Relaxed surfaces of RuIr3Ge4Na4 (P-4m2)

Miller indices refer to the conventional cell with roughly a = 4.1 Å, c = 13.8 Å. A slab's termination, or an adsorbate's site, needn't be the most stable one. Unless it was free, the lattice is the bulk crystal's, which may come from another functional.

A (001) slab (4 Ge, 3 Ir, 4 Na and 1 Ru atoms), relaxed in r2SCAN with the first 6 atoms held:
12
Lattice="4.1505 0 0 0 4.1505 0 0 0 26.3125" pbc="T T F"
Na 0 2.075 6.215
Ge 2.075 0 7.191
Ru 0 0 8.476
Ir 2.075 2.075 8.479
Ge 0 2.075 9.773
Na 2.075 0 10.811
Na 0 2.075 12.972
Ge 2.075 0 13.977
Ir 0 0 15.318
Ir 2.075 2.075 15.318
Ge 0 2.075 16.658
Na 2.075 0 17.605

A (001) slab with H added as an adsorbate (16 Ge, 1 H, 12 Ir, 16 Na and 4 Ru atoms), relaxed in r2SCAN with the first 24 atoms held:
49
Lattice="8.3011 0 0 0 8.3011 0 0 0 26.3125" pbc="T T F"
Na 2.075 0 6.208
Na 6.226 0 6.208
Na 2.075 4.151 6.208
Na 6.226 4.151 6.208
Ge 0 2.075 7.155
Ge 4.151 2.075 7.155
Ge 0 6.226 7.155
Ge 4.151 6.226 7.155
Ir 0 0 8.495
Ir 4.151 0 8.495
Ir 2.075 2.075 8.494
Ir 6.226 2.075 8.494
Ir 0 4.151 8.495
Ir 4.151 4.151 8.495
Ir 2.075 6.226 8.494
Ir 6.226 6.226 8.494
Ge 2.075 0 9.836
Ge 6.226 0 9.836
Ge 2.075 4.151 9.836
Ge 6.226 4.151 9.836
Na 0 2.075 10.841
Na 4.151 2.075 10.841
Na 0 6.226 10.841
Na 4.151 6.226 10.841
Na 2.075 0 13.02
Na 6.226 0 12.978
Na 2.075 4.151 12.979
Na 6.226 4.151 13.02
Ge 0.002 2.081 14.038
Ge 4.148 2.081 14.038
Ge 0.002 6.22 14.038
Ge 4.148 6.22 14.038
Ru 4.188 0 15.327
Ru 8.264 0 15.327
Ir 2.075 2.114 15.347
Ir 6.226 2.062 15.332
Ru 0.016 4.151 15.345
Ru 4.134 4.151 15.345
Ir 2.075 6.187 15.347
Ir 6.226 6.239 15.332
Ge 2.075 0 16.51
Ge 6.226 4.151 16.597
Ge 6.226 0 16.676
Ge 2.075 4.151 16.711
Na 0.003 2.069 17.616
Na 4.147 2.069 17.616
Na 0.003 6.232 17.616
Na 4.147 6.232 17.616
H 2.075 0 18.141

A (001) slab with H added as an adsorbate (16 Ge, 1 H, 12 Ir, 16 Na and 4 Ru atoms), relaxed in r2SCAN with the first 24 atoms held:
49
Lattice="8.3011 0 0 0 8.3011 0 0 0 26.3125" pbc="T T F"
Na 2.075 0 6.208
Na 6.226 0 6.208
Na 2.075 4.151 6.208
Na 6.226 4.151 6.208
Ge 0 2.075 7.155
Ge 4.151 2.075 7.155
Ge 0 6.226 7.155
Ge 4.151 6.226 7.155
Ir 0 0 8.495
Ir 4.151 0 8.495
Ir 2.075 2.075 8.494
Ir 6.226 2.075 8.494
Ir 0 4.151 8.495
Ir 4.151 4.151 8.495
Ir 2.075 6.226 8.494
Ir 6.226 6.226 8.494
Ge 2.075 0 9.836
Ge 6.226 0 9.836
Ge 2.075 4.151 9.836
Ge 6.226 4.151 9.836
Na 0 2.075 10.841
Na 4.151 2.075 10.841
Na 0 6.226 10.841
Na 4.151 6.226 10.841
Na 2.081 0 13.004
Na 6.22 0 13.004
Na 2.076 4.151 13.017
Na 6.225 4.151 13.017
Ge 4.151 2.089 14.022
Ge 4.151 6.212 14.022
Ge 0 2.079 14.055
Ge 0 6.222 14.055
Ru 4.151 0 15.283
Ir 2.086 2.069 15.349
Ir 6.215 2.069 15.349
Ru 0 4.151 15.34
Ru 4.151 4.151 15.344
Ir 2.086 6.232 15.349
Ir 6.215 6.232 15.349
Ru 0 0 15.403
Ge 2.081 4.151 16.636
Ge 6.22 4.151 16.636
Ge 2.156 0 16.679
Ge 6.145 0 16.679
H 0 0 16.987
Na 4.151 2.081 17.651
Na 0 2.162 17.651
Na 0 6.14 17.651
Na 4.151 6.22 17.651

A (001) slab with CO added as an adsorbate (1 C, 16 Ge, 12 Ir, 16 Na, 1 O and 4 Ru atoms), relaxed in r2SCAN with the first 24 atoms held:
50
Lattice="8.3011 0 0 0 8.3011 0 0 0 26.3125" pbc="T T F"
Na 2.075 0 6.208
Na 6.226 0 6.208
Na 2.075 4.151 6.208
Na 6.226 4.151 6.208
Ge 0 2.075 7.155
Ge 4.151 2.075 7.155
Ge 0 6.226 7.155
Ge 4.151 6.226 7.155
Ir 0 0 8.495
Ir 4.151 0 8.495
Ir 2.075 2.075 8.494
Ir 6.226 2.075 8.494
Ir 0 4.151 8.495
Ir 4.151 4.151 8.495
Ir 2.075 6.226 8.494
Ir 6.226 6.226 8.494
Ge 2.075 0 9.836
Ge 6.226 0 9.836
Ge 2.075 4.151 9.836
Ge 6.226 4.151 9.836
Na 0 2.075 10.841
Na 4.151 2.075 10.841
Na 0 6.226 10.841
Na 4.151 6.226 10.841
Na 2.081 0.002 13.006
Na 6.219 0.002 13.006
Na 2.083 4.157 13.005
Na 6.217 4.157 13.005
Ge 0 2.078 14.034
Ge 4.15 2.083 14.039
Ge 0 6.236 14.041
Ge 4.15 6.225 14.049
Ru 0 0.008 15.327
Ru 4.15 0.006 15.334
Ir 2.073 2.075 15.327
Ir 6.227 2.075 15.327
Ru 0 4.156 15.315
Ir 2.074 6.233 15.337
Ir 6.226 6.233 15.337
Ru 4.15 4.153 15.358
Ge 2.074 0.008 16.622
Ge 6.226 0.008 16.621
Ge 2.055 4.148 16.602
Ge 6.246 4.148 16.601
Na 4.15 2.073 17.612
Na 4.15 6.24 17.605
Na 8.299 6.295 17.629
Na 0 2.045 17.653
C 8.276 3.964 19.292
O 8.273 4.975 19.838
